Relaxed point defects in PrTh3Al8 (Pmmn)

Each is one defect in a periodic cell, named by the atoms that it adds and removes. Nearby atoms may have rearranged, and its site needn't be the most stable one. Unless it was free, the lattice is the bulk crystal's, which may come from another functional.

One interstitial H atom (Al64HPr8Th24, net moment 1.4 μB), relaxed in r2SCAN with the lattice free:
97
Lattice="4.3948 4.2165 0 0 8.433 0 0 -21.0825 61.1707" pbc="T T T"
Al 1.096 3.162 0.03
Al 1.096 7.378 0.03
Al 3.293 3.162 1.546
Al 3.293 7.378 1.546
Pr 1.096 1.054 2.716
Pr 1.096 5.27 2.716
Al 3.293 3.162 4.077
Al 3.293 7.378 4.077
Al 1.096 3.162 5.321
Al 1.096 7.378 5.321
Th 3.293 1.053 6.598
Th 3.293 5.27 6.598
Al 1.096 -1.055 7.857
Al 1.096 3.162 7.857
Al 3.293 3.162 9.13
Al 3.293 7.378 9.129
Th 1.096 1.054 10.4
Th 1.096 5.27 10.4
Al 3.293 3.162 11.667
Al 3.293 7.378 11.667
Al 1.096 -1.055 12.938
Al 1.096 3.162 12.938
Th 3.293 1.053 14.204
Th 3.293 5.27 14.204
Al 1.096 -1.055 15.475
Al 1.096 3.162 15.475
Al 3.293 -1.055 16.747
Al 3.293 3.162 16.747
Th 1.096 -3.163 18.012
Th 1.096 1.054 18.012
Al 3.293 -1.055 19.284
Al 3.293 3.162 19.284
Al 1.096 -5.271 20.557
Al 1.096 -1.055 20.557
Th 3.293 -3.163 21.817
Th 3.293 1.054 21.817
Al 1.095 -5.271 23.097
Al 1.097 -1.055 23.097
Al 3.293 -1.055 24.372
Al 3.293 3.162 24.368
Th 1.096 -7.379 25.625
Th 1.096 -3.163 25.625
Al 3.293 -5.271 26.906
Al 3.293 -1.055 26.908
Al 1.12 -5.271 28.281
Al 1.071 -1.055 28.281
Pr 3.293 -3.115 29.365
Pr 3.293 1.005 29.365
H 3.293 -1.055 30.565
Pr 1.254 -9.488 31.794
Pr 0.938 -5.271 31.794
Al 3.293 -7.233 32.867
Al 3.293 -3.309 32.867
Al 1.096 -7.379 34.238
Al 1.096 -3.163 34.238
Th 3.293 -5.271 35.537
Th 3.293 -1.055 35.512
Al 1.096 -11.596 36.78
Al 1.096 -7.379 36.78
Al 3.293 -7.383 38.056
Al 3.293 -3.159 38.056
Th 1.095 -9.488 39.335
Th 1.096 -5.271 39.335
Al 3.293 -7.38 40.595
Al 3.293 -3.163 40.595
Al 1.096 -11.596 41.868
Al 1.096 -7.379 41.868
Th 3.293 -9.488 43.142
Th 3.293 -5.271 43.14
Al 1.096 -11.596 44.405
Al 1.096 -7.379 44.405
Al 3.293 -11.597 45.677
Al 3.293 -7.379 45.677
Th 1.096 -13.704 46.948
Th 1.096 -9.488 46.948
Al 3.293 -11.596 48.214
Al 3.293 -7.379 48.214
Al 1.096 -15.813 49.485
Al 1.096 -11.596 49.485
Th 3.293 -13.704 50.752
Th 3.293 -9.488 50.752
Al 1.096 -15.813 52.022
Al 1.096 -11.596 52.022
Al 3.293 -11.596 53.295
Al 3.293 -7.38 53.295
Th 1.096 -13.704 54.553
Th 1.096 -9.488 54.553
Al 3.293 -15.813 55.831
Al 3.293 -11.596 55.831
Al 1.096 -15.813 57.075
Al 1.096 -11.596 57.075
Pr 3.293 -13.704 58.436
Pr 3.293 -9.488 58.436
Al 1.096 -15.813 59.606
Al 1.096 -11.596 59.606
Al 3.293 -15.813 61.121
Al 3.293 -11.596 61.121
